Relaxed point defects in Al2BiAs (I-42d)

Each is one defect in a periodic cell, named by the atoms that it adds and removes. Nearby atoms may have rearranged, and its site needn't be the most stable one. Unless it was free, the lattice is the bulk crystal's, which may come from another functional.

Cr in place of one Al atom (Al23As12Bi12Cr, charge +3, atomic moments summing to 2 μB), relaxed in r2SCAN:
48
Lattice="3.0114 -9.0343 -5.9771 3.0114 9.0343 -5.9771 9.0343 -3.0114 5.9771" pbc="T T T"
Bi 6.039 -3.023 -8.975
As 9.038 -0.07 -8.907
Al 4.479 -4.712 -7.517
Al 7.5 -1.318 -7.453
Al 4.5 1.258 -7.506
As 5.995 -6.001 -6.047
Bi 9.037 -3.028 -5.965
As 6.015 0.009 -5.988
Bi 3.032 2.989 -5.975
Bi 3.063 -8.978 -5.874
As 12.037 0.011 -5.941
Al 7.267 -4.539 -4.514
Al 13.327 -4.517 -4.465
Al 4.72 -1.497 -4.53
Al 10.758 -1.511 -4.492
Al 7.318 1.515 -4.52
Al 4.759 4.518 -4.516
Cr 4.883 -7.502 -4.434
Bi 2.999 -6.042 -3.034
Bi 8.997 -6.027 -2.995
As 6.011 -2.998 -3.026
As 12.018 -3.03 -2.989
Bi 3.02 0.013 -3.002
Bi 9.021 -0.004 -2.967
As 6.048 3.024 -2.994
As 12.037 3.043 -2.925
Bi 9.05 6.034 -2.932
Al 10.546 -10.299 -1.456
Al 7.529 -7.771 -1.5
Al 4.53 -4.299 -1.548
Al 10.501 -4.296 -1.518
Al 1.536 -1.685 -1.473
Al 7.507 -1.734 -1.518
Al 10.522 1.733 -1.495
Al 4.516 1.752 -1.544
Al 7.558 4.274 -1.494
Bi 6.031 -6.004 0.002
Bi 12.016 -6.014 -0.013
As 3.042 -3.026 -0.008
As 9.003 -3.018 0.009
Bi 6.01 0.018 -0.014
As 9.038 3.003 0.036
Al 10.289 -7.474 1.497
Al 7.745 -4.519 1.502
Al 4.315 -1.511 1.483
Al 10.292 -1.501 1.461
Al 7.742 1.485 1.491
As 9.016 -0.02 2.996

Cr in place of one Al atom (Al23As12Bi12Cr, charge +1, atomic moments summing to 2 μB), loosely relaxed in r2SCAN:
48
Lattice="3.0114 -9.0343 -5.9771 3.0114 9.0343 -5.9771 9.0343 -3.0114 5.9771" pbc="T T T"
Bi 6.034 -3.017 -8.974
As 9.03 -0.057 -8.918
Al 4.477 -4.722 -7.508
Al 4.494 1.263 -7.478
Al 7.507 -1.321 -7.434
As 5.988 -6.015 -6.017
Bi 9.032 -3.049 -5.962
As 6.016 0.005 -5.983
As 12.046 -0.001 -5.963
Bi 3.022 3.023 -5.995
As 6.029 6.012 -5.978
Bi 3.048 -8.987 -5.906
Al 7.274 -4.535 -4.473
Al 13.317 -4.524 -4.468
Al 4.728 -1.503 -4.491
Al 10.74 -1.503 -4.48
Al 7.312 1.506 -4.487
Al 4.745 4.51 -4.488
Cr 4.839 -7.51 -4.431
Bi 2.995 -6.031 -3.024
Bi 9.031 -6.034 -2.995
As 6.016 -3.003 -3
As 12.026 -3.024 -2.998
Bi 3.008 0.006 -3.007
Bi 9.031 0.005 -2.993
As 6.026 3.01 -2.999
Bi 9.051 6.023 -2.967
Al 10.541 -10.296 -1.485
Al 7.526 -7.751 -1.489
Al 4.533 -4.302 -1.507
Al 10.516 -4.296 -1.502
Al 1.537 -1.701 -1.475
Al 7.522 -1.716 -1.502
Al 4.509 1.729 -1.521
Al 10.541 1.726 -1.504
Al 7.524 4.293 -1.499
Bi 6.028 -6.02 0.005
Bi 12.041 -6.016 -0.016
As 9.025 -3.006 -0.016
Bi 6.016 0.013 -0.017
As 9.045 3.014 -0.013
Al 10.295 -7.486 1.48
Al 7.755 -4.504 1.484
Al 4.308 -1.5 1.478
Al 10.324 -1.51 1.472
Al 7.744 1.513 1.48
As 9.035 -5.988 3.015
As 9.025 -0.012 2.963

Cr in place of one Al atom (Al23As12Bi12Cr, charge -1, atomic moments summing to 3.2 μB), loosely relaxed in r2SCAN:
48
Lattice="3.0114 -9.0343 -5.9771 3.0114 9.0343 -5.9771 9.0343 -3.0114 5.9771" pbc="T T T"
Bi 6.009 -2.969 -9.03
As 9.029 -0.123 -8.782
Al 4.474 -4.655 -7.577
Al 4.561 1.287 -7.512
Al 7.515 -1.401 -7.372
As 5.983 -5.898 -6.125
As 6.01 -0.021 -5.968
As 6.006 6.039 -5.975
Bi 3.124 -8.929 -5.887
Bi 9.048 -3.086 -5.897
As 12.096 -0.028 -5.934
Al 13.357 -4.455 -4.567
Al 7.232 -4.562 -4.481
Al 4.686 -1.495 -4.483
Al 10.77 -1.515 -4.466
Al 7.319 1.505 -4.505
Al 4.724 4.527 -4.501
Cr 5.128 -7.49 -4.414
Bi 3.117 -6.068 -3.033
Bi 8.97 -6.067 -2.977
As 5.979 -3.009 -2.998
As 12.049 -3.03 -2.993
Bi 2.964 0 -2.987
Bi 9.018 -0.009 -2.989
As 6.03 3.02 -3.03
Al 4.469 1.788 -1.55
Al 10.595 -10.343 -1.468
Al 4.474 -4.296 -1.49
Al 10.495 -4.296 -1.519
Al 1.435 -1.7 -1.45
Al 7.465 -1.707 -1.493
Al 10.54 1.717 -1.509
Al 7.527 4.307 -1.514
Al 7.537 -7.824 -1.425
Bi 6.03 -6.017 -0.014
Bi 12.009 -6.008 -0.026
As 8.996 -3 -0.023
Bi 5.937 0.038 -0.015
Bi 12.06 -0.013 -0.035
As 9.036 3.014 -0.027
Al 10.377 -7.559 1.535
Al 7.746 -4.527 1.492
Al 4.254 -1.498 1.547
Al 10.307 -1.496 1.468
Al 7.706 1.528 1.459
As 8.994 0.018 2.936
As 9.039 -6.035 2.977
Bi 6.049 -2.995 2.994

Cr in place of one Al atom (Al23As12Bi12Cr, charge -3, atomic moments summing to 3.3 μB), relaxed in r2SCAN:
48
Lattice="3.0114 -9.0343 -5.9771 3.0114 9.0343 -5.9771 9.0343 -3.0114 5.9771" pbc="T T T"
Bi 6.024 -2.951 -8.975
As 9.085 -0.135 -8.679
Al 4.563 -4.729 -7.505
Al 4.571 1.32 -7.488
Al 7.547 -1.344 -7.328
As 6.058 -5.994 -6.06
Bi 3.021 -3.054 -5.953
Bi 3.037 3.013 -5.957
Bi 2.996 -8.947 -5.939
Bi 9.077 -3.104 -5.899
As 5.994 -0.011 -5.921
Cr 5.043 -7.716 -4.503
Al 7.291 -4.597 -4.476
Al 13.34 -4.48 -4.548
Al 10.8 -1.527 -4.483
Al 7.337 1.536 -4.499
Al 4.761 4.578 -4.473
Al 4.701 -1.507 -4.429
Bi 3.157 -6.145 -3.077
As 6.023 -3.045 -2.978
As 12.059 -3.033 -2.958
Bi 9.052 -0.016 -2.997
As 12.042 2.964 -3.021
As 6.071 3.055 -3.016
Bi 9.014 -6.097 -2.945
Bi 2.999 -0.003 -2.906
Al 10.465 -10.455 -1.579
Al 7.647 4.387 -1.582
Al 4.457 -4.331 -1.506
Al 10.543 -4.338 -1.476
Al 7.553 -1.753 -1.486
Al 10.551 1.718 -1.481
Al 4.593 1.77 -1.484
Al 7.535 -7.82 -1.38
Al 1.378 -1.724 -1.447
As 9.117 -9.079 0.033
Bi 6.06 -5.98 0.006
As 9.042 -3.054 0.023
As 2.974 -2.983 -0.045
Bi 6.048 -0.042 0.002
As 9.018 3.001 -0.01
Al 3.527 -0.723 0.906
Al 10.338 -1.518 1.511
Al 7.747 1.484 1.491
Al 10.387 -7.618 1.576
Al 7.695 -4.471 1.619
Bi 5.829 -2.832 2.714
As 9.027 -0.02 2.996

Cr in place of one Al atom (Al23As12Bi12Cr, charge -2, atomic moments summing to 3.7 μB), loosely relaxed in r2SCAN:
48
Lattice="3.0114 -9.0343 -5.9771 3.0114 9.0343 -5.9771 9.0343 -3.0114 5.9771" pbc="T T T"
Bi 6.001 -2.944 -9.02
As 9.075 -0.113 -8.804
Al 4.501 -4.672 -7.562
Al 4.545 1.322 -7.502
Al 7.547 -1.36 -7.395
As 6.037 -5.92 -6.163
As 6.005 -0.015 -5.976
As 5.996 6.053 -5.97
Bi 3.095 -8.903 -5.865
Bi 9.03 -3.08 -5.888
As 12.102 -0.015 -5.919
Al 13.338 -4.444 -4.575
Al 7.222 -4.613 -4.482
Al 4.693 -1.503 -4.485
Al 10.776 -1.52 -4.476
Al 7.334 1.512 -4.529
Al 4.712 4.542 -4.494
Cr 5.127 -7.479 -4.439
As 6.052 3.026 -3.054
Bi 3.091 -6.086 -3.049
Bi 8.991 -6.073 -2.975
As 5.979 -3.032 -3
As 12.043 -3.025 -2.977
Bi 2.976 -0.001 -2.977
Bi 9.021 -0.01 -2.998
As 12.035 3.018 -2.983
Al 4.51 1.788 -1.559
Al 10.574 -10.353 -1.467
Al 4.433 -4.308 -1.505
Al 10.512 -4.313 -1.508
Al 7.474 -1.72 -1.501
Al 10.526 1.725 -1.501
Al 7.522 4.323 -1.514
Al 7.555 -7.838 -1.439
Al 1.416 -1.671 -1.425
Bi 6.041 -6.016 -0.047
Bi 12.012 -6.034 -0.006
As 9.004 -3.011 -0.021
Bi 5.95 0.014 -0.021
Bi 12.033 -0.006 -0.011
As 9.014 3.014 -0.023
Al 7.735 -4.531 1.493
Al 4.253 -1.488 1.549
Al 10.299 -1.501 1.486
Al 7.706 1.508 1.456
Al 10.361 -7.559 1.588
Bi 6.042 -2.999 2.973
As 8.993 0.016 2.951

Cr in place of one Al atom (Al23As12Bi12Cr, atomic moments summing to 2.6 μB), loosely relaxed in r2SCAN:
48
Lattice="3.0114 -9.0343 -5.9771 3.0114 9.0343 -5.9771 9.0343 -3.0114 5.9771" pbc="T T T"
Bi 6.027 0.035 -11.865
Bi 6.015 -2.994 -9.008
As 8.974 -0.086 -8.905
Al 4.516 -4.682 -7.52
Al 4.522 1.261 -7.487
Al 7.505 -1.358 -7.417
As 6.033 -5.925 -6.045
Bi 9.061 -3.034 -5.951
As 6.012 -0.011 -5.969
As 6.027 5.998 -5.991
Cr 4.906 -7.511 -4.498
Al 7.308 -4.506 -4.485
Al 13.296 -4.52 -4.498
Al 4.716 -1.495 -4.466
Al 10.763 -1.495 -4.478
Al 7.313 1.507 -4.495
Al 4.728 4.515 -4.494
Bi 3.013 -6.071 -3.042
Bi 9.011 -6.04 -2.987
As 6.021 -3.003 -2.997
As 12.02 -3.024 -2.99
Bi 3 0.015 -2.97
Bi 9.027 0.001 -2.993
As 6.029 3.019 -3.013
Al 10.565 -10.299 -1.471
Al 7.504 -7.782 -1.508
Al 4.523 -4.323 -1.527
Al 10.51 -4.301 -1.496
Al 1.504 -1.703 -1.454
Al 7.509 -1.709 -1.487
Al 10.542 1.717 -1.502
Al 4.511 1.77 -1.506
Al 7.526 4.295 -1.5
As 9.038 -9.025 0.002
Bi 6.03 -6.027 -0.008
Bi 12.045 -6 -0.015
As 9.02 -3.003 -0.006
Bi 5.991 0.014 -0.002
Bi 12.055 -0.007 -0.025
As 9.026 2.991 -0.013
Al 10.329 -7.504 1.484
Al 7.749 -4.514 1.487
Al 4.276 -1.513 1.502
Al 10.327 -1.506 1.488
Al 7.728 1.501 1.496
As 9.039 -6.003 3.004
Bi 6.045 -3.006 3.01
As 9.038 0.004 2.978

Cr in place of one Al atom (Al23As12Bi12Cr, charge +1, atomic moments summing to 2.1 μB), relaxed in HSE06:
48
Lattice="3.0114 -9.0343 -5.9771 3.0114 9.0343 -5.9771 9.0343 -3.0114 5.9771" pbc="T T T"
Bi 6.031 -3.016 -8.984
As 9.051 -0.091 -8.883
Al 4.463 -4.703 -7.515
Al 4.492 1.268 -7.476
Al 7.498 -1.337 -7.424
As 6.004 -5.979 -6.05
Bi 9.033 -3.049 -5.951
As 6.012 0.005 -5.98
As 12.052 -0.002 -5.966
Bi 3.015 3.023 -5.986
Bi 3.045 -8.979 -5.896
Al 7.279 -4.532 -4.471
Al 13.315 -4.523 -4.474
Al 4.719 -1.501 -4.487
Al 10.738 -1.498 -4.48
Al 7.317 1.505 -4.485
Al 4.741 4.511 -4.489
Cr 4.904 -7.516 -4.436
Bi 2.995 -6.043 -3.028
Bi 9.028 -6.035 -2.998
As 6.015 -3.002 -2.999
As 12.026 -3.022 -3
Bi 3.005 0.006 -3.007
Bi 9.029 0.002 -2.993
As 6.027 3.011 -2.999
Bi 9.048 6.021 -2.973
Al 10.54 -10.301 -1.489
Al 7.529 -7.741 -1.483
Al 4.53 -4.313 -1.512
Al 10.516 -4.305 -1.505
Al 1.531 -1.69 -1.473
Al 7.516 -1.706 -1.497
Al 4.509 1.724 -1.525
Al 10.542 1.717 -1.506
Al 7.523 4.3 -1.497
Bi 6.024 -6.018 0.007
Bi 12.033 -6.012 -0.009
As 3.017 -3.022 -0.008
As 9.025 -3.007 -0.022
Bi 6.006 0.018 -0.014
As 9.041 3.006 -0.015
Al 10.303 -7.493 1.483
Al 7.752 -4.503 1.484
Al 4.308 -1.503 1.476
Al 10.323 -1.514 1.475
Al 7.73 1.512 1.479
As 9.038 -5.988 3.013
As 9.021 -0.01 2.96

Cr in place of one Al atom (Al23As12Bi12Cr, atomic moments summing to 2.7 μB), loosely relaxed in HSE06:
48
Lattice="3.0114 -9.0343 -5.9771 3.0114 9.0343 -5.9771 9.0343 -3.0114 5.9771" pbc="T T T"
Bi 6.045 0.067 -11.855
Bi 6.014 -2.983 -9.024
As 8.985 -0.116 -8.87
Al 4.502 -4.659 -7.54
Al 4.515 1.268 -7.482
Al 7.504 -1.382 -7.402
As 6.024 -5.901 -6.085
As 6.011 -0.014 -5.971
Bi 9.059 -3.044 -5.93
Cr 4.981 -7.5 -4.473
Al 7.302 -4.52 -4.486
Al 13.311 -4.505 -4.512
Al 4.707 -1.497 -4.469
Al 10.761 -1.494 -4.479
Al 7.318 1.504 -4.494
Al 4.729 4.519 -4.493
Bi 3.011 -6.081 -3.048
Bi 9.002 -6.049 -2.986
As 6.015 -3.007 -2.998
As 12.024 -3.023 -2.994
Bi 3.001 0.012 -2.974
Bi 9.025 -0.006 -2.993
As 6.03 3.016 -3.012
Al 10.567 -10.306 -1.475
Al 7.505 -7.784 -1.499
Al 4.519 -4.334 -1.528
Al 10.511 -4.312 -1.502
Al 1.5 -1.685 -1.452
Al 7.499 -1.703 -1.483
Al 10.545 1.71 -1.506
Al 4.505 1.764 -1.509
Al 7.526 4.305 -1.498
As 9.043 -9.029 0
Bi 6.03 -6.028 -0.007
Bi 12.035 -6.004 -0.009
As 3.014 -3.029 -0.02
As 9.021 -3.006 -0.014
Bi 5.979 0.02 0.002
Bi 12.048 -0.005 -0.009
As 9.029 2.992 -0.018
Al 10.333 -7.517 1.489
Al 7.745 -4.51 1.49
Al 4.277 -1.513 1.506
Al 10.322 -1.511 1.492
Al 7.718 1.508 1.49
As 9.045 -6.002 3.002
Bi 6.043 -3.005 3.003
As 9.026 0.01 2.97

Cr in place of one Al atom (Al23As12Bi12Cr, charge -1, atomic moments summing to 3.3 μB), relaxed in HSE06:
48
Lattice="3.0114 -9.0343 -5.9771 3.0114 9.0343 -5.9771 9.0343 -3.0114 5.9771" pbc="T T T"
Bi 6.007 -2.964 -9.042
As 9.036 -0.138 -8.77
Al 4.472 -4.641 -7.574
Al 4.554 1.311 -7.512
Al 7.511 -1.41 -7.372
As 5.984 -5.891 -6.129
As 6.008 -0.014 -5.977
Bi 3.124 -8.931 -5.879
Bi 9.054 -3.079 -5.89
Al 13.359 -4.452 -4.575
Al 7.246 -4.548 -4.491
Al 4.685 -1.492 -4.486
Al 10.774 -1.507 -4.471
Al 7.325 1.504 -4.504
Al 4.723 4.531 -4.506
Cr 5.136 -7.503 -4.409
Bi 3.123 -6.078 -3.041
Bi 8.969 -6.064 -2.984
As 5.978 -3.011 -2.998
As 12.052 -3.025 -2.996
Bi 2.967 -0.004 -2.985
Bi 9.021 -0.015 -2.99
As 6.03 3.02 -3.028
Al 10.596 -10.364 -1.467
Al 4.464 -4.307 -1.495
Al 10.501 -4.305 -1.524
Al 1.428 -1.69 -1.452
Al 7.462 -1.699 -1.492
Al 10.542 1.713 -1.511
Al 4.471 1.781 -1.545
Al 7.529 4.313 -1.51
Al 7.539 -7.818 -1.427
As 9.095 -9.058 0.035
Bi 6.026 -6.016 -0.019
Bi 12.002 -6.011 -0.013
As 2.997 -2.985 -0.003
As 9 -3.002 -0.03
Bi 5.933 0.036 -0.009
Bi 12.044 -0.013 -0.018
As 9.031 3.006 -0.025
Al 10.382 -7.568 1.549
Al 7.74 -4.523 1.491
Al 10.305 -1.5 1.478
Al 7.696 1.522 1.463
Al 4.26 -1.501 1.552
As 8.99 0.017 2.947
As 9.039 -6.031 2.97
Bi 6.045 -2.999 2.984

Cr in place of one Al atom (Al23As12Bi12Cr, charge -2, atomic moments summing to 3.8 μB), relaxed in HSE06:
48
Lattice="3.0114 -9.0343 -5.9771 3.0114 9.0343 -5.9771 9.0343 -3.0114 5.9771" pbc="T T T"
Bi 5.997 -2.94 -9.031
As 9.087 -0.121 -8.797
Al 4.51 -4.666 -7.554
Al 4.538 1.336 -7.499
Al 7.552 -1.369 -7.402
As 6.043 -5.921 -6.154
As 6.011 -0.011 -5.987
Bi 3.093 -8.896 -5.85
Bi 9.035 -3.073 -5.879
Al 13.341 -4.443 -4.587
Al 7.24 -4.596 -4.492
Al 4.694 -1.499 -4.49
Al 10.779 -1.512 -4.484
Al 7.341 1.512 -4.528
Al 4.713 4.549 -4.497
Cr 5.113 -7.479 -4.415
Bi 3.08 -6.093 -3.054
As 6.051 3.026 -3.053
Bi 8.988 -6.07 -2.981
As 5.979 -3.032 -3.002
As 12.047 -3.02 -2.984
Bi 2.979 -0.008 -2.973
Bi 9.025 -0.018 -3
Al 4.511 1.782 -1.553
Al 10.573 -10.377 -1.466
Al 4.426 -4.321 -1.514
Al 10.519 -4.322 -1.514
Al 7.473 -1.714 -1.498
Al 10.527 1.722 -1.504
Al 7.521 4.331 -1.511
Al 7.557 -7.831 -1.44
Al 1.402 -1.657 -1.422
Bi 6.036 -6.016 -0.056
As 9.102 -9.046 0.049
Bi 12.01 -6.038 0.002
As 2.986 -2.974 -0.005
As 9.009 -3.015 -0.025
Bi 5.942 0.01 -0.012
Bi 12.021 -0.004 0.001
As 9.007 3.006 -0.022
Al 7.727 -4.53 1.49
Al 10.299 -1.506 1.497
Al 7.698 1.502 1.462
Al 10.362 -7.561 1.593
Al 4.255 -1.497 1.552
As 9.024 -6.012 2.988
Bi 6.037 -3.002 2.96
As 8.992 0.014 2.964

Cr in place of one Al atom (Al23As12Bi12Cr, charge +3, atomic moments summing to 2.1 μB), loosely relaxed in HSE06:
48
Lattice="3.0114 -9.0343 -5.9771 3.0114 9.0343 -5.9771 9.0343 -3.0114 5.9771" pbc="T T T"
Bi 6.077 0.061 -11.828
Bi 6.043 -3.016 -8.996
As 9.049 -0.121 -8.872
Al 4.451 -4.672 -7.541
Al 4.505 1.273 -7.489
Al 7.479 -1.343 -7.44
As 6.016 -5.928 -6.118
Bi 9.075 -3.016 -5.963
As 6.008 0.002 -5.989
Bi 3.02 3.012 -5.971
As 12.046 0.012 -5.915
Cr 4.96 -7.492 -4.467
Al 7.271 -4.526 -4.535
Al 13.315 -4.504 -4.469
Al 4.704 -1.481 -4.509
Al 10.764 -1.514 -4.46
Al 7.343 1.492 -4.541
Al 4.757 4.51 -4.524
Bi 2.997 -6.058 -3.04
Bi 8.967 -6.018 -2.983
As 6.014 -2.986 -3.036
As 12.02 -3.029 -2.959
Bi 2.992 0.017 -2.995
Bi 8.991 0.009 -2.964
As 6.064 3.021 -3.034
As 12.051 3.036 -2.92
Bi 9.038 6.031 -2.933
Al 4.527 -4.316 -1.565
Al 4.511 1.761 -1.576
Al 7.531 -7.813 -1.492
Al 10.488 -4.302 -1.494
Al 1.533 -1.679 -1.462
Al 7.501 -1.745 -1.507
Al 10.537 1.702 -1.488
Al 7.551 4.246 -1.503
Al 10.543 -10.312 -1.447
Bi 6.05 -5.983 -0.023
Bi 12.022 -5.997 -0.004
As 3.033 -3.03 -0.022
As 8.984 -3.003 0.023
Bi 5.988 0.05 -0.019
As 9.024 2.996 0.045
Al 10.317 -7.476 1.498
Al 7.76 -4.541 1.513
Al 4.304 -1.527 1.473
Al 10.313 -1.503 1.474
Al 7.723 1.468 1.499
As 9.007 -0.022 3.001

Cr in place of one Al atom (Al23As12Bi12Cr, charge -3, atomic moments summing to 3.3 μB), relaxed in HSE06:
48
Lattice="3.0114 -9.0343 -5.9771 3.0114 9.0343 -5.9771 9.0343 -3.0114 5.9771" pbc="T T T"
Bi 6.027 -2.952 -8.973
As 9.088 -0.129 -8.681
Al 4.561 -4.716 -7.506
Al 4.571 1.327 -7.486
Al 7.551 -1.348 -7.328
As 6.065 -5.98 -6.067
Bi 3.02 -3.049 -5.953
Bi 3.035 3.009 -5.952
Bi 9.078 -3.098 -5.898
As 5.994 -0.014 -5.922
Cr 5.033 -7.725 -4.534
Al 7.304 -4.589 -4.479
Al 13.341 -4.485 -4.541
Al 10.792 -1.522 -4.479
Al 7.343 1.532 -4.499
Al 4.753 4.574 -4.473
Al 4.691 -1.502 -4.426
Bi 3.162 -6.147 -3.077
As 6.024 -3.04 -2.983
As 12.057 -3.029 -2.956
Bi 9.05 -0.016 -2.995
As 6.068 3.049 -3.018
As 12.037 2.967 -3.021
Bi 9.01 -6.099 -2.946
Bi 3.006 -0.003 -2.888
Al 10.459 -10.455 -1.587
Al 7.638 4.389 -1.581
Al 4.465 -4.341 -1.508
Al 10.542 -4.347 -1.478
Al 7.556 -1.751 -1.486
Al 10.554 1.708 -1.478
Al 4.595 1.767 -1.478
Al 7.536 -7.814 -1.373
Al 1.379 -1.722 -1.443
Bi 12.006 -11.969 0.02
As 9.12 -9.078 0.037
Bi 6.061 -5.982 0.011
As 9.046 -3.054 0.023
As 2.98 -2.993 -0.047
Bi 6.056 -0.038 -0.002
As 9.02 3.003 -0.014
Al 3.547 -0.74 0.913
Al 10.346 -1.524 1.519
Al 7.742 1.49 1.491
Al 10.395 -7.615 1.58
Al 7.686 -4.465 1.62
Bi 5.814 -2.826 2.716
As 9.028 -0.015 2.993
